Relaxed structures: I4/mmm In(101) on P-6m2 WN(10-10)

5 cells of In(101) on 6 of WN(10-10), with [1-3-1] along [0001]; the film is strained by +2.8% and +0.6% in the plane and −2.8% along its normal. The learned potential PET-MAD placed the film on the substrate, for up to three pairs of terminations. DFT then relaxed up to 6 Å on each side of the interface, with the rest of the substrate held and the rest of the film rigid, and the same atoms of each slab alone.

The interface (In25N30W30), relaxed in r2SCAN+rVV10:
85
Lattice="0 5.7755 0 -8.5346 -2.8878 0 0 0 38.4" pbc="T T F"
W -5.689 -0.002 7.469
W -2.845 -0.003 7.469
W -5.689 2.885 7.469
W -2.845 2.885 7.469
W 0 2.885 7.469
W 0 5.773 7.469
N -7.111 -1.446 8.18
N -7.111 1.442 8.18
N -4.266 1.442 8.18
N -1.422 1.442 8.18
N -4.266 4.33 8.18
N -1.422 4.33 8.18
W -7.114 -0.001 9.835
W -4.269 -0.002 9.835
W -1.424 -0.001 9.835
W -7.114 2.886 9.835
W -4.269 2.886 9.835
W -1.424 2.886 9.835
N -5.69 -1.442 10.679
N -5.69 1.445 10.679
N -2.845 1.445 10.679
N 0 1.445 10.679
N -2.845 4.333 10.679
N 0 4.333 10.679
W -5.69 0 12.313
W -2.845 0 12.313
W 0 0 12.313
W -5.69 2.888 12.313
W -2.845 2.888 12.313
W 0 2.888 12.313
N -7.112 -1.444 13.134
N -4.267 -1.444 13.134
N -7.112 1.444 13.134
N -4.267 1.444 13.134
N -1.422 1.444 13.134
N -1.422 4.332 13.134
W -7.112 -0.004 14.793
W -4.268 -0.004 14.793
W -1.423 -0.002 14.793
W -7.112 2.885 14.793
W -4.269 2.882 14.792
W -1.423 2.883 14.791
N -8.533 -1.448 15.563
N -5.688 -1.447 15.557
N -5.693 1.439 15.562
N -2.847 1.439 15.564
N -2.845 4.327 15.552
N -0.001 4.327 15.554
W -5.688 -0.006 17.217
W -2.843 -0.008 17.219
W -5.689 2.885 17.213
W -2.842 2.887 17.213
W 0 2.887 17.215
W -0.003 5.768 17.217
N -7.099 -1.449 17.983
N -7.125 1.437 17.978
N -4.279 1.44 17.986
N -1.42 1.441 17.988
N -4.253 4.324 17.973
N -1.424 4.323 17.964
In -3.077 4.389 20.248
In -6.497 -1.385 20.317
In -8.094 1.503 20.272
In -4.693 1.505 20.329
In -1.325 1.514 20.337
In -8.156 -1.571 23.113
In -4.736 -1.568 23.1
In -6.463 1.319 23.104
In -3.042 1.315 23.107
In -1.336 4.21 23.071
In -8.236 0.492 25.776
In -4.822 0.492 25.776
In -1.408 0.492 25.776
In -6.529 3.38 25.776
In -3.115 3.38 25.776
In -6.508 -0.463 28.331
In -3.094 -0.463 28.331
In -8.215 2.425 28.331
In -4.801 2.425 28.331
In -1.387 2.425 28.331
In -8.195 -1.4 30.983
In -4.781 -1.4 30.983
In -6.488 1.487 30.983
In -3.074 1.487 30.983
In -1.367 4.375 30.983

The strained slab of I4/mmm In(101) alone (In25), relaxed in r2SCAN+rVV10:
25
Lattice="0 5.7755 0 -8.5346 -2.8878 0 0 0 24" pbc="T T F"
In -6.382 -0.73 6.689
In -2.968 -0.73 6.689
In -8.089 2.158 6.688
In -4.675 2.158 6.689
In -1.261 2.158 6.688
In -8.092 -1.574 9.362
In -4.678 -1.574 9.362
In -6.385 1.314 9.362
In -2.971 1.314 9.362
In -1.264 4.201 9.362
In -8.12 0.395 11.994
In -4.706 0.395 11.994
In -1.292 0.395 11.994
In -6.413 3.283 11.994
In -2.999 3.283 11.994
In -6.392 -0.559 14.549
In -2.978 -0.559 14.549
In -8.099 2.329 14.549
In -4.685 2.329 14.549
In -1.271 2.328 14.549
In -8.079 -1.497 17.201
In -4.665 -1.497 17.201
In -6.372 1.391 17.201
In -2.958 1.391 17.201
In -1.251 4.278 17.201
